Computed properties of NaBaLaCl6 (P3)

NaBaLaCl6 was built from NaSrLaBr6 (P3; itself a constructed crystal) by replacing Sr by Ba, then replacing Br by Cl.

Our DFT code relaxed the cell in HSE06, with our DFT code's soft PAW datasets, plane waves to 420 eV, Gaussian smearing of 0.02 eV. A copy was also relaxed with r2SCAN (our DFT code) and the machine-learned potential MACE-MPA-0.

Computing times, on virtual CPUs of a shared AMD EPYC server
Method | k-points | One run
HSE06 (our DFT code) | 4×4×6 | 2 min on 2 CPUs
r2SCAN (our DFT code) | 4×4×6 | 47 s on 1 CPU
r2SCAN+D3(BJ) (GPAW) | 4×4×6 | not given
DD-RSH-CAM (VASP) | 2×2×3 | not given
HSE06+BSE (VASP) | 3×3×5 | not given
MACE-MPA-0 | n/a | under 1 s on 1 CPU
One run is the wall time to compute the 9-atom cell from scratch, at fixed geometry with those k-points, plus any analysis of its bands, orbitals and charges, which differs between methods. One run of DD-RSH-CAM (VASP) leaves out the run for its permittivity. The time of a method with +BSE in its name includes its semilocal bands and screening, but not the run whose gap it borrows.

The crystal is trigonal (P3). Its primitive cell in extended XYZ format, in Å:
9
Lattice="7.724 0 0 -3.862 6.6892 0 0 0 4.5945" pbc="T T T"
Na 0 0 0.035
Cl -2.2 4.638 3.418
Cl 0.945 2.465 3.418
Cl 1.254 6.275 3.418
Cl 2.671 0.668 1.099
Cl 5.81 1.98 1.099
Cl 3.105 4.042 1.099
Ba 0 4.459 1.122
La 3.862 2.23 3.411

Na has 6 Cl at 2.91 to 2.95 Å.

At 0 K, HSE06 finds no imaginary vibration at the zone centre.

Property | HSE06 | r2SCAN | MACE-MPA-0
Band gap (eV) | 6.15 | 4.30 | n/a
Formation energy (eV/atom) | −2.526 | −2.692 | −2.458
Volume per atom (Å³) | 26.38 | 26.23 | 26.80
Bulk modulus (GPa) | n/a | n/a | 33
Shear modulus (GPa) | n/a | n/a | 15
Debye temperature from elasticity (K) | n/a | n/a | 233

The hybrid DD-RSH-CAM in the program VASP disagrees on the band gap, giving 7.93 eV. mTASK in the program VASP has no result, as it failed a test of convergence.